Relaxed structures from a DFT study of these cases:
- Sn on In's site with added H near the interface of amorphous HfO2 on amorphous In2O3
- Sn on In's site near the interface of amorphous HfO2 on amorphous In2O3

They can include metastable forms and reference structures, such as a clean host or a free molecule. Learned potentials proposed many of the starting structures, and made any amorphous part.

A periodic cell (HHf40In51O158Sn, charge +1, net moment 1 μB), relaxed in r2SCAN:
251
Lattice="11 0 0 0 11 0 0 0 26.2338" pbc="T T T"
O 10.894 9.511 -0.003
Hf 7.713 8.169 0.202
O 5.847 9.508 0.218
Hf 5.491 5.558 0.279
O 9.516 7.174 0.257
O 1.078 0.863 0.537
O 10.955 4.614 0.453
O 3.82 6.541 0.525
In 9.83 0.248 0.613
O 7.733 0.892 0.724
In 1.756 5.758 0.713
O 2.711 3.729 0.97
O 2.807 9.727 1.088
In 5.729 0.391 1.358
In 0.774 2.919 1.367
In 4.33 8.357 1.45
O 3.789 1.327 1.562
O 6.459 7.27 1.636
O 8.67 9.384 1.633
O 9.916 2.013 1.84
In 10.708 8.393 1.902
In 7.942 2.897 2.016
O 5.54 4.678 2.051
O 1.505 7.37 2.149
In 2.144 0.197 2.424
O 6.103 2.077 2.6
In 4.181 3.124 2.676
O 1.055 4.864 2.887
O 8.206 4.732 3.094
O 0.197 10.259 3.068
O 5.61 10.185 3.16
O 1.396 2.015 3.26
In 7.47 9.196 3.285
In 6.42 5.989 3.432
O 4.258 7.514 3.416
In 10.143 5.371 3.554
O 9.907 7.467 3.656
In 2.359 6.508 3.846
In 10.313 1.445 3.86
O 8.275 1.99 4.04
O 3.509 4.552 4.18
O 2.729 10.592 4.442
In 6.362 0.982 4.51
O 7.06 7.634 4.501
O 4.376 2.039 4.611
O 10.426 3.468 4.661
In 1.567 3.666 4.659
In 4.276 9.075 4.855
O 7.897 10.437 4.894
In 0.852 9.674 5.034
O 2.258 8.112 5.348
In 8.317 3.644 5.405
O 6.417 5.055 5.394
O 1.3 5.639 5.613
In 8.888 7.55 5.566
O 10.746 0.523 5.671
O 9.266 5.537 5.708
In 4.81 3.749 5.797
In 3.242 0.923 6.063
O 5.16 10.716 6.113
O 6.73 2.439 6.156
O 1.863 2.624 6.442
O 10.331 8.907 6.356
In 9.011 10.629 6.593
O 4.648 7.923 6.653
In 10.786 5.034 7.068
In 6.052 6.336 7.126
In 2.676 6.795 7.055
O 7.612 7.897 7.198
O 4.211 5.206 7.27
O 4.251 2.338 7.449
O 9.724 3.14 7.411
In 0.369 1.583 7.518
O 1.959 10.926 7.497
In 6.06 1.368 7.777
In 5.818 9.319 7.825
O 7.473 10.79 8.065
O 1.622 5.105 8.178
O 10.211 0.002 8.365
O 10.21 6.678 8.361
In 0.12 8.961 8.388
In 2.989 3.621 8.499
O 7.344 5.169 8.594
O 1.782 7.816 8.697
O 4.794 10.914 8.93
In 8.261 7.155 9.118
O 5.992 7.648 9.126
In 8.733 3.486 9.293
In 2.752 0.318 9.41
O 1.544 2.139 9.355
O 6.678 2.394 9.526
In 0.8 6.072 9.805
O 9.525 8.879 9.79
O 10.473 4.4 9.953
In 8.684 10.838 9.971
In 6.051 4.469 10.137
O 4.059 4.096 10.209
O 9.367 1.807 10.602
O 1.416 10.106 10.642
In 5.648 0.836 10.728
O 6.729 10.015 10.877
In 0.395 2.903 11.068
O 3.659 0.964 11.233
O 7.922 7.282 11.232
O 3.571 7.37 11.224
In 5.68 7.961 11.159
H 1.064 10.803 11.223
O 7.85 4.261 11.282
O 1.661 4.788 11.538
O 0.453 7.197 11.515
O 5.739 5.855 11.73
In 9.659 8.268 11.868
In 2.045 8.513 11.934
In 3.679 5.354 11.972
O 9.043 10.335 12.156
In 8.299 2.583 12.389
O 6.664 1.279 12.458
O 1.089 1.665 12.722
In 7.669 5.825 12.76
In 3.177 2.076 12.904
O 10.228 3.663 12.861
In 0.225 5.503 12.997
O 4.436 3.651 13.143
In 7.017 10.321 13.115
O 5.826 8.633 13.178
O 0.223 9.123 13.342
O 9.511 6.801 13.472
O 3.154 8.993 13.594
Sn 10.123 10.736 13.795
O 9.288 1.534 13.981
O 7.241 3.466 14.177
O 4.02 6.058 14.184
O 1.523 4.064 14.278
Hf 0.196 2.646 14.532
O 3.675 0.944 14.573
O 6.721 5.998 14.603
O 8.863 9.379 14.67
Hf 5.406 4.288 14.815
O 0.842 6.495 14.76
Hf 4.577 8.058 14.759
In 2.263 10.39 14.809
O 6.908 0.308 15.114
O 0.479 0.49 15.081
Hf 10.489 7.925 15.246
Hf 2.467 5.499 15.546
Hf 7.941 2.185 15.62
O 9.716 3.556 15.653
O 6.296 8.437 15.804
O 1.216 8.851 15.763
O 3.605 3.835 15.928
O 3.897 9.725 16.09
Hf 4.926 0.603 16.204
O 5.911 2.573 16.244
O 9.238 6.482 16.281
O 3.386 7.183 16.361
O 9.167 0.761 16.533
O 0.971 2.369 16.537
Hf 7.166 6.791 16.486
Hf 8.043 10.023 16.538
O 5.708 5.324 16.728
O 10.012 9.264 16.914
Hf 9.408 4.673 17.286
Hf 0.109 0.777 17.434
O 1.745 5.033 17.369
Hf 2.309 8.518 17.419
O 8.045 3.175 17.474
O 6.258 10.713 17.484
O 3.656 1.143 17.617
Hf 2.585 3.11 17.65
O 7.805 8.324 17.798
O 1.505 10.402 17.905
Hf 6.257 3.954 18.026
O 0.678 7.462 18.097
O 7.676 5.567 18.255
O 4.415 3.402 18.554
O 10.626 4.426 18.773
O 8.487 10.362 18.79
O 1.498 1.677 18.944
Hf 9.961 8.592 18.859
O 10.079 1.566 19.016
O 3.185 9.046 19.227
Hf 6.566 9.66 19.151
Hf 2.933 0.147 19.399
Hf 1.218 5.817 19.366
O 5.824 7.83 19.396
O 3.144 6.291 19.544
O 2.147 3.889 19.631
O 9.064 7.168 19.901
O 4.977 10.729 19.907
Hf 0.251 2.925 20.143
O 6.131 4.462 20.081
Hf 7.146 6.391 20.225
O 10.505 9.912 20.257
Hf 8.948 0.587 20.418
Hf 4.101 3.646 20.528
Hf 4.027 7.649 20.546
O 7.214 1.789 20.571
O 0.497 7.44 20.612
O 3.656 1.69 20.793
O 7.21 10.229 21.043
O 0.3 4.912 21.165
O 1.93 10.737 21.211
O 9.596 2.471 21.325
O 8.438 5.12 21.285
O 5.486 6.635 21.534
Hf 5.646 0.765 21.552
Hf 7.461 3.473 21.826
Hf 9.904 6.523 21.841
Hf 0.863 9.085 21.752
O 1.1 2.465 21.989
O 3.216 4.728 21.954
O 7.81 7.585 21.975
O 5.386 2.834 22.139
O 2.777 8.03 22.07
O 9.333 0.118 22.362
O 10.02 8.518 22.633
O 4.26 10.9 22.708
Hf 2.495 1.062 22.817
Hf 8.059 9.553 22.879
Hf 1.333 4.447 23.018
O 6.479 4.768 23.189
O 0.633 6.447 23.204
Hf 10.247 1.776 23.279
Hf 6.541 6.784 23.398
O 6.787 0.315 23.474
O 8.235 2.761 23.492
Hf 4.451 4.409 23.603
O 6.179 8.819 23.627
O 0.831 0.578 23.809
O 3.006 2.829 23.793
O 1.162 9.014 23.837
O 9.176 6.284 23.881
O 10.773 3.649 24.011
O 4.616 6.429 24.04
Hf 2.638 7.298 24.058
O 2.531 5.226 24.462
Hf 5.045 10.298 24.529
Hf 10.476 7.871 24.694
O 3.162 0.451 24.843
O 8.593 9.024 24.788
O 3.529 8.929 24.905
O 9.369 1.099 24.995
Hf 7.449 1.781 25.095
In 9.413 4.76 25.321
O 6.915 6.553 25.438
O 5.5 1.15 25.541
O 4.984 3.905 25.499
Hf 1.795 10.126 25.541
O 1.26 7.324 25.619
In 3.554 2.273 25.858
O 7.878 3.58 26.158

A periodic cell (HHf40In51O158Sn, charge +1, net moment 1 μB), relaxed in r2SCAN:
251
Lattice="11 0 0 0 11 0 0 0 26.2338" pbc="T T T"
Hf 7.724 8.143 0.206
Hf 5.634 5.468 0.302
O 9.531 7.174 0.263
O 5.823 9.478 0.258
O 10.965 4.588 0.387
In 1.817 5.678 0.517
O 3.923 6.422 0.473
O 1.039 0.856 0.555
In 9.818 0.243 0.66
O 7.707 0.902 0.747
O 2.696 3.688 0.972
O 2.766 9.703 1.092
In 4.262 8.284 1.324
In 5.7 0.358 1.394
In 0.73 2.922 1.39
O 3.757 1.295 1.583
O 6.517 7.154 1.573
O 8.67 9.389 1.621
In 10.76 8.335 1.847
O 9.873 2.019 1.906
In 7.891 2.901 2.032
O 1.558 7.243 2.008
O 5.594 4.608 2.084
In 2.101 0.176 2.439
O 6.082 2.03 2.639
In 4.191 3.091 2.671
O 0.966 4.752 2.866
O 0.201 10.178 3.018
O 8.18 4.73 3.144
O 5.609 10.207 3.233
O 1.318 1.97 3.28
O 4.316 7.481 3.334
In 7.507 9.294 3.297
In 6.311 6.069 3.433
In 10.125 5.387 3.559
In 2.378 6.451 3.721
O 10.046 7.493 3.685
In 10.253 1.507 3.954
O 8.223 2.043 4.082
O 3.5 4.552 4.116
O 7.132 7.673 4.427
O 2.673 10.592 4.479
In 6.321 0.994 4.588
O 4.325 2.046 4.634
In 1.593 3.62 4.603
In 4.252 9.081 4.784
O 10.415 3.5 4.861
O 7.907 10.494 4.933
In 0.779 9.598 4.987
O 2.259 8.072 5.181
In 8.132 3.774 5.294
O 6.321 5.122 5.379
O 1.304 5.627 5.495
In 8.91 7.607 5.554
O 10.716 0.491 5.691
O 9.193 5.586 5.653
In 4.759 3.75 5.808
In 3.207 0.9 6.109
O 5.098 10.727 6.129
O 6.672 2.499 6.208
O 1.848 2.594 6.4
O 10.361 8.9 6.456
O 4.596 7.958 6.608
In 8.991 10.579 6.668
In 10.783 4.878 6.807
In 2.624 6.773 6.891
O 7.573 7.961 7.135
O 4.127 5.236 7.202
In 5.975 6.385 7.16
In 0.331 1.642 7.511
O 4.207 2.355 7.476
O 9.821 3.18 7.64
O 1.892 10.924 7.603
In 5.71 9.415 7.815
In 6.055 1.483 7.918
O 1.508 5.042 8.081
O 7.414 10.83 8.094
O 10.132 0.145 8.406
O 1.601 7.756 8.425
In 2.967 3.679 8.513
O 9.836 6.049 8.462
In 0.434 9.438 8.516
O 7.223 5.216 8.594
In 8.195 7.287 9.04
O 4.732 10.985 9.023
O 5.958 7.751 9.085
O 1.53 2.179 9.329
In 9.026 4.047 9.378
In 0.647 6.218 9.523
In 2.739 0.404 9.553
O 6.495 2.355 9.738
O 9.639 8.862 9.653
In 8.627 10.891 9.998
O 4.071 4.341 10.092
In 6.093 4.407 10.171
O 10.732 4.568 10.532
O 1.434 10.023 10.458
O 9.36 1.896 10.567
In 5.509 0.878 10.92
O 6.662 10.066 10.904
In 0.391 2.637 11.068
In 5.707 8.008 11.145
O 3.628 7.372 11.213
O 7.957 7.356 11.164
O 7.97 4.313 11.276
O 3.516 1.174 11.41
O 0.645 7.056 11.405
H 0.999 0.168 11.688
O 5.817 5.893 11.693
In 9.793 8.211 11.693
In 2.092 8.571 11.819
O 2.011 4.102 11.916
In 3.762 5.376 11.944
O 9.012 10.227 12.129
O 0.685 0.837 12.361
In 8.353 2.568 12.372
O 6.728 1.268 12.531
In 0.286 5.264 12.646
In 7.695 5.891 12.71
O 10.406 3.389 12.933
In 3.076 2.442 13.075
O 4.695 3.693 13.098
In 7.068 10.307 13.142
O 5.87 8.619 13.2
O 0.23 8.989 13.183
O 9.616 6.686 13.277
O 3.148 9.002 13.548
Sn 10.25 10.713 13.634
O 9.265 1.44 14.011
O 7.349 3.522 14.149
O 4.072 6.032 14.161
O 1.694 3.596 14.411
O 0.922 6.229 14.462
O 3.651 1.013 14.559
O 6.837 6.036 14.59
Hf 4.563 8.046 14.73
Hf 0.082 2.559 14.773
Hf 5.514 4.333 14.796
O 9.092 9.351 14.805
In 2.281 10.398 14.779
Hf 10.57 7.69 14.94
O 0.511 0.462 15.038
O 6.965 0.292 15.138
Hf 2.509 5.414 15.491
Hf 7.921 2.204 15.594
O 9.702 3.635 15.674
O 1.119 8.739 15.661
O 3.703 3.851 15.947
O 6.199 8.395 15.862
O 3.877 9.722 16.039
Hf 4.94 0.612 16.161
O 5.932 2.587 16.196
O 9.345 6.506 16.21
O 3.325 7.151 16.286
Hf 7.225 6.86 16.459
O 9.2 0.941 16.575
Hf 8.211 10.147 16.592
O 0.9 2.315 16.687
O 5.76 5.397 16.71
O 10.209 9.755 17.244
Hf 9.403 4.724 17.32
O 1.736 5.007 17.309
Hf 2.286 8.521 17.334
O 6.263 10.693 17.444
O 8.026 3.235 17.465
Hf 0.075 0.661 17.573
O 3.715 1.177 17.607
Hf 2.593 3.068 17.635
O 8.035 8.386 17.702
O 1.701 10.439 17.779
Hf 6.253 4.015 18.009
O 0.691 7.456 18.08
O 7.712 5.634 18.245
O 4.426 3.429 18.546
O 10.627 4.439 18.788
Hf 10.047 8.589 18.887
O 8.387 10.479 18.859
O 1.512 1.602 19.034
O 10.069 1.576 19.098
Hf 6.555 9.693 19.131
O 3.205 9.004 19.154
Hf 1.237 5.801 19.334
O 5.887 7.819 19.305
Hf 2.965 0.124 19.369
O 3.172 6.231 19.541
O 2.144 3.863 19.593
O 9.043 7.213 19.934
O 4.98 10.719 19.913
O 6.152 4.478 20.069
Hf 0.258 2.917 20.158
Hf 7.164 6.407 20.226
O 10.544 9.946 20.25
Hf 8.909 0.623 20.469
Hf 4.114 3.658 20.515
Hf 4.041 7.649 20.471
O 7.202 1.817 20.619
O 0.488 7.455 20.557
O 3.701 1.697 20.783
O 7.165 10.238 21.088
O 0.325 4.918 21.154
O 1.98 10.72 21.206
O 8.459 5.127 21.286
O 9.587 2.501 21.381
O 5.494 6.673 21.479
Hf 5.634 0.781 21.562
Hf 0.885 9.088 21.727
Hf 9.919 6.53 21.828
Hf 7.471 3.5 21.857
O 1.111 2.461 21.988
O 3.209 4.715 21.954
O 7.807 7.587 22.012
O 2.799 8.048 22
O 5.384 2.864 22.16
O 9.322 0.123 22.399
O 10.03 8.525 22.616
O 4.266 10.918 22.732
Hf 2.487 1.058 22.814
Hf 8.054 9.553 22.887
Hf 1.341 4.445 23.001
O 0.704 6.48 23.136
O 6.469 4.807 23.178
Hf 10.239 1.782 23.313
Hf 6.466 6.828 23.372
O 6.788 0.346 23.528
O 8.225 2.815 23.554
Hf 4.452 4.396 23.599
O 6.162 8.852 23.639
O 0.824 0.59 23.818
O 3.002 2.824 23.795
O 1.181 9.041 23.799
O 9.28 6.273 23.884
O 4.551 6.444 23.923
O 10.782 3.657 23.991
Hf 2.629 7.312 23.985
O 2.506 5.226 24.491
Hf 5.031 10.311 24.548
Hf 10.481 7.88 24.67
O 8.592 9.009 24.785
O 3.145 0.442 24.853
O 3.527 8.912 24.919
O 9.361 1.138 25.045
Hf 7.423 1.775 25.114
In 9.393 4.729 25.295
O 6.927 6.557 25.372
O 4.992 3.875 25.483
Hf 1.773 10.117 25.537
O 5.476 1.135 25.587
O 1.273 7.353 25.574
In 3.538 2.257 25.863
O 7.798 3.645 26.196
O 10.879 9.51 26.208

A periodic cell (HHf40In51O158Sn), relaxed in r2SCAN:
251
Lattice="11 0 0 0 11 0 0 0 26.2338" pbc="T T T"
O 9.516 7.164 0.244
Hf 7.71 8.17 0.206
O 5.859 9.509 0.199
Hf 5.483 5.575 0.285
O 10.971 4.615 0.44
O 1.079 0.864 0.532
O 3.815 6.564 0.52
In 9.836 0.251 0.619
O 7.739 0.883 0.719
In 1.759 5.768 0.735
O 2.716 3.735 0.968
O 2.815 9.731 1.083
In 5.735 0.392 1.355
In 0.776 2.925 1.372
In 4.343 8.37 1.479
O 3.792 1.329 1.559
O 6.444 7.27 1.624
O 8.672 9.373 1.631
O 9.913 2.02 1.837
In 10.712 8.399 1.912
In 7.944 2.921 2.023
O 5.535 4.682 2.048
O 1.514 7.384 2.156
In 2.146 0.199 2.427
O 6.109 2.077 2.59
In 4.184 3.125 2.68
O 1.058 4.872 2.882
O 8.222 4.788 3
O 5.595 10.16 3.126
O 0.193 10.27 3.058
O 1.396 2.019 3.254
In 7.47 9.209 3.292
In 6.438 5.984 3.432
O 4.26 7.505 3.428
In 10.139 5.372 3.558
O 9.928 7.475 3.666
In 10.304 1.454 3.861
In 2.358 6.513 3.86
O 8.27 2.04 4.048
O 3.512 4.549 4.183
O 2.727 10.592 4.435
In 6.364 1 4.515
O 7.072 7.636 4.495
O 4.386 2.037 4.61
O 10.433 3.474 4.658
In 1.571 3.667 4.66
In 4.27 9.07 4.864
O 7.902 10.475 4.873
In 0.848 9.681 5.036
O 6.437 5.04 5.389
O 2.257 8.118 5.358
In 8.344 3.625 5.486
O 1.311 5.639 5.617
In 8.897 7.554 5.569
O 10.736 0.531 5.668
O 9.271 5.539 5.699
In 4.816 3.747 5.803
In 3.244 0.915 6.066
O 5.157 10.705 6.106
O 6.73 2.43 6.178
O 1.868 2.616 6.437
O 10.329 8.917 6.363
In 9.003 10.63 6.597
O 4.65 7.91 6.658
In 10.796 5.051 7.07
In 6.063 6.328 7.125
In 2.687 6.799 7.07
O 7.612 7.899 7.194
O 4.222 5.197 7.28
O 9.715 3.158 7.404
In 0.37 1.587 7.516
O 4.25 2.328 7.455
O 1.948 10.914 7.497
In 6.06 1.366 7.801
In 5.813 9.312 7.829
O 7.47 10.781 8.075
O 1.63 5.106 8.187
O 10.207 0.021 8.37
O 10.215 6.681 8.362
In 0.144 8.992 8.391
In 2.998 3.62 8.509
O 7.355 5.169 8.599
O 1.79 7.816 8.716
O 4.791 10.907 8.941
In 8.268 7.166 9.117
O 6.001 7.642 9.133
In 8.738 3.493 9.303
In 2.75 0.317 9.411
O 1.547 2.14 9.361
O 6.679 2.395 9.548
In 0.799 6.081 9.808
O 9.536 8.886 9.791
O 10.478 4.406 9.966
In 8.685 10.846 9.971
In 6.057 4.476 10.141
O 4.065 4.091 10.224
O 9.375 1.817 10.619
O 1.399 10.105 10.639
In 5.644 0.835 10.743
O 6.72 10.009 10.901
In 0.397 2.901 11.074
O 7.928 7.29 11.24
O 3.582 7.373 11.235
In 5.686 7.967 11.164
H 1.033 10.801 11.213
O 3.652 0.945 11.253
O 7.853 4.27 11.3
O 0.461 7.199 11.53
O 1.665 4.786 11.553
O 5.742 5.858 11.744
In 9.668 8.276 11.863
In 2.055 8.523 11.923
In 3.683 5.355 11.973
O 9.047 10.342 12.16
In 8.296 2.585 12.395
O 6.663 1.277 12.476
O 1.082 1.663 12.745
In 7.675 5.836 12.765
In 3.176 2.078 12.906
O 10.229 3.671 12.879
In 0.227 5.51 13.001
In 7.021 10.317 13.122
O 4.432 3.654 13.161
O 5.829 8.627 13.199
O 0.224 9.13 13.358
O 9.515 6.817 13.483
O 3.151 8.993 13.601
Sn 10.125 10.747 13.796
O 9.283 1.542 13.996
O 7.236 3.467 14.192
O 4.027 6.062 14.201
O 1.525 4.069 14.295
Hf 0.196 2.654 14.538
O 3.67 0.95 14.586
O 6.732 5.999 14.615
O 8.855 9.394 14.677
Hf 5.407 4.294 14.821
O 0.84 6.496 14.775
Hf 4.575 8.062 14.765
In 2.256 10.394 14.805
O 6.903 0.315 15.13
O 0.473 0.493 15.103
Hf 10.49 7.931 15.243
Hf 7.939 2.189 15.63
Hf 2.469 5.503 15.554
O 9.714 3.561 15.667
O 6.289 8.44 15.823
O 1.217 8.855 15.771
O 3.607 3.84 15.942
O 3.891 9.73 16.098
Hf 4.924 0.605 16.208
O 5.909 2.577 16.259
O 9.24 6.49 16.29
O 3.385 7.186 16.375
O 9.163 0.768 16.547
O 0.97 2.376 16.548
Hf 7.165 6.796 16.492
Hf 8.043 10.031 16.543
O 5.705 5.332 16.738
O 10.014 9.274 16.916
Hf 9.408 4.68 17.292
Hf 0.109 0.78 17.435
O 1.747 5.038 17.378
Hf 2.31 8.524 17.422
O 8.044 3.182 17.485
O 6.253 10.714 17.494
O 3.658 1.147 17.627
Hf 2.586 3.114 17.656
O 7.813 8.33 17.806
O 1.505 10.406 17.914
Hf 6.255 3.958 18.03
O 0.679 7.469 18.107
O 7.674 5.573 18.261
O 4.416 3.404 18.562
O 10.627 4.43 18.779
O 8.487 10.368 18.794
Hf 9.959 8.597 18.856
O 10.08 1.57 19.02
O 1.499 1.68 18.953
O 3.187 9.05 19.233
Hf 6.568 9.662 19.155
Hf 2.934 0.15 19.405
Hf 1.22 5.822 19.372
O 5.826 7.83 19.396
O 2.149 3.893 19.637
O 3.146 6.295 19.55
O 9.07 7.167 19.901
O 4.978 10.728 19.916
Hf 0.253 2.929 20.147
O 6.132 4.465 20.087
Hf 7.15 6.394 20.229
O 10.505 9.912 20.258
Hf 8.95 0.591 20.42
Hf 4.104 3.646 20.535
O 7.215 1.791 20.57
O 0.504 7.44 20.622
Hf 4.029 7.652 20.552
O 3.656 1.692 20.798
O 7.213 10.232 21.044
O 0.302 4.915 21.168
O 1.929 10.74 21.215
O 9.597 2.475 21.325
O 8.442 5.121 21.285
O 5.49 6.639 21.535
Hf 5.65 0.765 21.559
Hf 7.462 3.475 21.825
Hf 9.906 6.526 21.844
Hf 0.866 9.087 21.756
O 1.102 2.47 21.992
O 3.218 4.731 21.955
O 7.814 7.589 21.971
O 5.389 2.833 22.142
O 2.78 8.031 22.075
O 9.336 0.122 22.363
O 10.022 8.522 22.634
O 4.26 10.903 22.708
Hf 2.497 1.065 22.821
Hf 8.06 9.556 22.88
Hf 1.333 4.45 23.024
O 6.48 4.771 23.183
O 0.63 6.449 23.211
Hf 10.247 1.782 23.283
Hf 6.551 6.786 23.401
O 6.788 0.312 23.471
O 8.231 2.751 23.484
Hf 4.453 4.415 23.607
O 6.178 8.82 23.616
O 0.832 0.582 23.808
O 3.007 2.833 23.794
O 1.163 9.017 23.839
O 9.168 6.287 23.874
O 10.766 3.658 24.007
O 4.623 6.434 24.041
Hf 2.641 7.302 24.067
O 2.538 5.23 24.458
Hf 5.048 10.298 24.531
Hf 10.478 7.875 24.697
O 3.165 0.456 24.843
O 8.59 9.022 24.787
O 3.531 8.936 24.898
O 9.375 1.099 24.995
Hf 7.455 1.785 25.102
In 9.413 4.784 25.337
O 6.92 6.549 25.436
O 5.504 1.155 25.537
O 4.987 3.914 25.499
Hf 1.798 10.13 25.547
O 1.262 7.324 25.621
In 3.559 2.279 25.861
O 7.887 3.575 26.148
O 10.893 9.509 26.227

A periodic cell (HHf40In51O158Sn), relaxed in r2SCAN:
251
Lattice="11 0 0 0 11 0 0 0 26.2338" pbc="T T T"
O 10.918 9.518 0.033
O 9.514 7.169 0.222
Hf 7.734 8.209 0.19
O 5.88 9.538 0.192
Hf 5.46 5.6 0.262
O 10.972 4.634 0.481
In 9.844 0.268 0.579
O 1.101 0.867 0.552
O 3.825 6.611 0.593
O 7.749 0.917 0.711
In 1.758 5.806 0.757
O 2.727 3.762 0.975
O 2.848 9.727 1.105
In 5.748 0.416 1.341
In 0.8 2.93 1.379
O 3.803 1.351 1.56
In 4.415 8.417 1.554
O 8.706 9.406 1.632
O 6.506 7.357 1.697
O 9.943 2.013 1.828
In 7.97 2.905 2.004
O 5.553 4.72 2.036
In 10.718 8.454 1.977
O 1.488 7.396 2.209
In 2.177 0.195 2.444
O 6.12 2.097 2.589
In 4.193 3.164 2.663
O 1.086 4.88 2.903
O 8.226 4.743 3.058
O 5.613 10.125 3.068
O 0.253 10.268 3.163
O 1.423 2.017 3.268
In 7.472 9.133 3.263
In 6.46 5.99 3.438
In 10.161 5.346 3.543
O 4.289 7.531 3.494
O 9.809 7.423 3.61
In 10.332 1.408 3.842
In 2.385 6.537 3.893
O 8.301 1.999 4.017
O 3.52 4.601 4.179
O 2.813 10.584 4.421
In 6.385 0.999 4.474
O 4.362 2.112 4.567
O 10.456 3.444 4.628
O 7.048 7.631 4.565
In 1.595 3.668 4.671
O 7.94 10.44 4.8
In 4.359 9.087 4.954
In 0.987 9.762 5.196
In 8.373 3.6 5.443
O 6.469 5.056 5.388
O 2.329 8.108 5.422
In 8.904 7.484 5.569
O 10.709 0.528 5.68
O 9.329 5.484 5.735
O 1.321 5.626 5.652
In 4.842 3.78 5.786
In 3.288 0.96 6.034
O 5.218 10.849 5.986
O 6.751 2.439 6.13
O 10.352 8.856 6.29
O 1.839 2.624 6.473
In 9.009 10.563 6.538
O 4.748 8.032 6.77
In 10.844 4.93 7.119
In 6.084 6.346 7.109
In 2.724 6.752 7.092
O 4.253 5.243 7.235
O 7.705 7.843 7.265
O 1.95 10.852 7.294
O 4.287 2.388 7.386
O 9.736 3.041 7.376
In 0.391 1.468 7.535
In 6.028 1.276 7.677
O 7.509 10.766 7.978
O 1.681 5.049 8.232
In 5.95 9.223 8.153
O 10.255 6.605 8.348
In 0.025 8.761 8.332
O 10.236 10.843 8.343
In 2.941 3.457 8.529
O 7.382 5.004 8.546
O 1.787 7.778 8.677
O 4.709 10.869 8.774
In 8.294 6.955 9.146
O 6.022 7.336 9.124
In 8.718 3.336 9.257
O 1.544 1.957 9.352
O 6.646 2.251 9.463
In 2.615 10.868 9.456
O 10.486 4.327 9.825
O 9.532 8.728 9.81
In 0.842 6.043 9.854
In 8.715 10.684 9.954
In 6.026 4.344 10.077
O 4.025 4.002 10.213
O 6.693 9.782 10.39
O 9.393 1.667 10.544
In 5.655 0.618 10.615
In 0.42 2.91 11.021
O 3.661 7.308 11.133
O 3.706 0.822 11.179
O 7.829 4.054 11.19
O 7.918 7.098 11.227
In 5.765 7.793 11.162
O 1.634 4.816 11.531
O 0.587 7.322 11.481
In 2.218 8.778 11.466
O 5.765 5.693 11.728
In 9.644 8.068 11.908
In 3.672 5.35 11.951
O 8.927 10.142 12.137
H 1.183 0.528 12.342
O 6.705 1.017 12.344
In 8.309 2.399 12.323
O 0.954 10.564 12.516
O 1.316 1.98 12.701
In 3.4 2.022 12.783
O 10.22 3.577 12.787
In 7.68 5.535 12.762
O 4.461 3.678 13.137
In 0.258 5.483 13.061
O 5.787 8.653 13.097
In 7.075 10.218 13.34
O 9.451 6.466 13.372
O 3.068 8.836 13.454
O 10.8 8.705 13.611
Sn 10.178 10.601 13.681
O 9.288 1.422 13.932
O 7.229 3.436 14.053
O 3.984 6.035 14.166
O 1.437 4.14 14.336
O 3.691 0.895 14.495
Hf 0.188 2.624 14.487
In 2.203 10.365 14.522
O 6.708 5.946 14.606
Hf 4.479 8.04 14.669
O 8.685 9.475 14.749
Hf 5.384 4.293 14.823
O 0.761 6.465 14.944
O 0.438 0.494 15.051
O 6.833 0.391 15.162
Hf 10.508 7.937 15.409
Hf 7.928 2.22 15.574
O 9.683 3.562 15.598
Hf 2.446 5.506 15.567
O 6.178 8.431 15.743
O 1.219 8.965 15.752
O 3.568 3.816 15.917
O 3.809 9.751 16.015
Hf 4.862 0.582 16.17
O 5.896 2.637 16.203
O 9.151 6.494 16.294
O 3.364 7.208 16.329
O 0.948 2.377 16.522
Hf 7.087 6.836 16.461
O 9.117 0.845 16.569
Hf 8.02 10.111 16.586
O 5.636 5.366 16.743
O 10.025 9.409 16.984
Hf 9.378 4.694 17.239
Hf 2.345 8.614 17.348
Hf 0.082 0.764 17.389
O 8.008 3.223 17.433
O 1.772 5.045 17.404
O 6.182 10.71 17.494
O 3.624 1.145 17.608
Hf 2.563 3.103 17.639
O 7.758 8.377 17.753
Hf 6.224 3.991 18.01
O 0.675 7.499 18.029
O 1.451 10.405 17.999
O 7.633 5.596 18.257
O 4.396 3.4 18.553
O 10.604 4.461 18.741
O 8.445 10.396 18.826
O 1.487 1.704 18.941
Hf 10.018 8.638 18.897
O 10.076 1.576 19.007
O 3.21 9.065 19.201
Hf 6.54 9.681 19.158
Hf 1.212 5.85 19.323
Hf 2.91 0.172 19.404
O 5.811 7.844 19.396
O 2.124 3.912 19.639
O 3.14 6.288 19.576
O 9.043 7.221 19.886
O 4.957 10.761 19.925
Hf 0.234 2.96 20.112
O 6.102 4.494 20.083
Hf 7.134 6.417 20.205
O 10.485 9.964 20.302
Hf 8.935 0.627 20.417
Hf 4.075 3.678 20.518
Hf 4.014 7.674 20.539
O 7.197 1.825 20.573
O 0.471 7.515 20.558
O 3.635 1.722 20.807
O 0.285 4.972 21.144
O 7.18 10.262 21.065
O 1.928 10.758 21.222
O 9.583 2.52 21.308
O 8.423 5.16 21.281
Hf 5.631 0.797 21.553
O 5.479 6.675 21.55
Hf 7.444 3.51 21.815
Hf 9.886 6.569 21.824
Hf 0.86 9.12 21.768
O 1.083 2.512 21.985
O 3.206 4.759 21.961
O 7.81 7.624 21.973
O 5.372 2.871 22.142
O 2.763 8.053 22.069
O 9.312 0.171 22.37
O 10.018 8.557 22.639
O 4.255 10.934 22.719
Hf 2.486 1.096 22.819
Hf 8.056 9.592 22.877
Hf 1.315 4.494 22.999
O 6.475 4.795 23.199
O 0.621 6.498 23.191
Hf 10.245 1.829 23.261
Hf 6.551 6.809 23.396
O 6.784 0.341 23.49
O 8.222 2.784 23.472
Hf 4.443 4.434 23.596
O 6.193 8.842 23.641
O 0.818 0.62 23.793
O 3.008 2.851 23.801
O 9.158 6.323 23.869
O 1.164 9.047 23.854
O 10.759 3.707 24.008
O 4.623 6.449 24.076
Hf 2.642 7.324 24.058
O 2.522 5.257 24.448
Hf 5.054 10.325 24.532
Hf 10.481 7.901 24.695
O 8.622 9.082 24.798
O 3.156 0.469 24.855
O 3.54 8.952 24.893
O 9.38 1.149 24.987
Hf 7.457 1.817 25.083
In 9.425 4.83 25.351
O 5.502 1.19 25.54
O 4.971 3.941 25.503
O 6.902 6.597 25.461
O 1.273 7.345 25.625
Hf 1.826 10.123 25.573
In 3.557 2.293 25.858
O 7.9 3.607 26.152
